Relaxed structures: Pm-3m Sr3SnO(111) on P-3m1 PtSe2(0001)

1 cell of Sr3SnO(111) on 4 of PtSe2(0001), with [01-1] along [11-20]; the film is strained by +2.8% and +2.8% in the plane and −1.1% along its normal. The learned potential PET-MAD placed the film on the substrate, for up to three pairs of terminations. DFT then relaxed up to 6 Å on each side of the interface, with the rest of the substrate held and the rest of the film rigid, and the same atoms of each slab alone.

The interface (4 O, 12 Pt, 24 Se, 4 Sn and 12 Sr atoms), relaxed in r2SCAN+rVV10:
56
Lattice="7.4606 0 0 -3.7303 6.461 0 0 0 38.4" pbc="T T F"
Se 1.87 1.076 6.626
Se 5.601 1.076 6.626
Se 0.005 4.306 6.626
Se 3.736 4.306 6.626
Pt -1.86 3.23 7.931
Pt 1.87 3.23 7.931
Pt -3.725 6.46 7.931
Pt 0.005 6.46 7.931
Se 0.003 2.152 9.217
Se 3.733 2.152 9.217
Se -1.863 5.383 9.217
Se 1.868 5.383 9.217
Se 1.865 1.077 11.917
Se 5.595 1.077 11.917
Se 0 4.307 11.917
Se 3.73 4.307 11.917
Pt 0 0 13.219
Pt 3.73 0 13.219
Pt -1.865 3.231 13.219
Pt 1.865 3.231 13.219
Se 0 2.154 14.522
Se 3.73 2.154 14.522
Se -1.865 5.384 14.522
Se 1.865 5.384 14.522
Se 5.642 1.045 17.064
Se 1.885 1.053 17.072
Se 0.021 4.291 17.124
Se 3.757 4.294 17.073
Pt -1.834 3.211 18.371
Pt 1.89 3.211 18.379
Pt -3.696 6.435 18.379
Pt 0.028 6.436 18.371
Se 0.028 2.12 19.752
Se 3.776 2.119 19.786
Se -1.85 5.369 19.783
Se 1.904 5.369 19.755
Sr -1.759 3.197 22.045
Sr 1.895 3.203 22.022
Sr 0.071 6.369 22.048
Sn -3.626 6.382 22.386
O 0.089 4.242 23.414
Sn 3.83 2.08 24.912
Sr 0.115 2.076 25.053
Sr -1.744 5.295 25.066
Sr 1.972 5.3 25.056
O -3.62 6.381 26.431
Sn 0.109 4.226 27.828
Sr 1.986 0.999 28.004
Sr 5.702 1.006 28.004
Sr 3.839 4.223 28.006
O 3.842 2.071 29.42
Sn -3.616 6.378 30.718
Sr -1.704 3.187 31.014
Sr 1.916 3.173 31.019
Sr 0.128 6.317 31.014
O 0.109 4.227 31.776

The strained slab of Pm-3m Sr3SnO(111) alone (4 O, 4 Sn and 12 Sr atoms), relaxed in r2SCAN+rVV10:
20
Lattice="7.4606 0 0 -3.7303 6.461 0 0 0 23.04" pbc="T T F"
Sr -1.621 3.09 6.675
Sr 2.041 3.135 6.676
Sn -3.541 6.33 6.666
Sr 0.171 6.284 6.673
O 0.196 4.171 7.9
Sn 3.928 2.018 9.368
Sr 0.21 1.994 9.629
Sr -1.693 5.253 9.629
Sr 2.083 5.273 9.63
O -3.531 6.327 10.957
Sn 0.198 4.176 12.403
Sr 2.075 0.949 12.578
Sr 5.79 0.956 12.579
Sr 3.928 4.173 12.58
O 3.931 2.021 13.995
Sn -3.527 6.328 15.292
Sr -1.615 3.137 15.588
Sr 2.005 3.123 15.593
Sr 0.217 6.266 15.588
O 0.198 4.177 16.351
